Relaxed structures: Ca(OH)2 on HfS2

In the stack, the two sheets are strained by up to about 3% to share a cell.

The stack (Ca7H14Hf7O14S14), relaxed in r2SCAN+rVV10:
56
Lattice="9.5393 0 0 -4.7697 8.2613 0 0 0 23.3615" pbc="T T F"
S 4.087 0.785 6.988
S 0.682 1.968 6.989
S 6.817 3.146 6.988
S 3.406 4.331 6.988
S 0 5.507 6.989
S -3.406 6.687 6.988
S 2.724 7.867 6.988
Hf 9.538 0.001 8.433
Hf 6.13 1.18 8.437
Hf 2.728 2.365 8.437
Hf -0.68 3.54 8.441
Hf 5.454 4.717 8.436
Hf 2.041 5.901 8.44
Hf -1.361 7.081 8.438
S 2.041 0.4 9.875
S 8.171 1.57 9.886
S 4.771 2.754 9.894
S 1.362 3.932 9.894
S -2.042 5.118 9.888
S 4.093 6.288 9.874
S 0.683 7.476 9.893
H 5.761 0.957 12.157
H -0.37 2.138 12.162
H 3.036 3.318 12.157
H 6.441 4.497 12.161
H 0.31 5.678 12.156
H 3.715 6.86 12.171
H -2.414 8.035 12.171
O 5.762 0.958 13.12
O -0.367 2.139 13.125
O 3.036 3.317 13.12
O 6.438 4.495 13.124
O 0.308 5.677 13.119
O 3.714 6.864 13.134
O -2.412 8.032 13.134
Ca 0.311 0.17 14.26
Ca 3.717 1.35 14.258
Ca 7.124 2.53 14.258
Ca 0.991 3.711 14.257
Ca 4.398 4.892 14.258
Ca -1.734 6.07 14.258
Ca 1.672 7.251 14.258
O 7.805 0.564 15.394
O 1.673 1.745 15.393
O 5.08 2.924 15.393
O -1.053 4.103 15.393
O 2.354 5.284 15.393
O 5.761 6.464 15.393
O -0.372 7.645 15.393
H 7.805 0.563 16.357
H 1.673 1.744 16.356
H 5.08 2.924 16.356
H -1.053 4.104 16.356
H 2.354 5.284 16.356
H 5.761 6.464 16.356
H -0.371 7.644 16.356
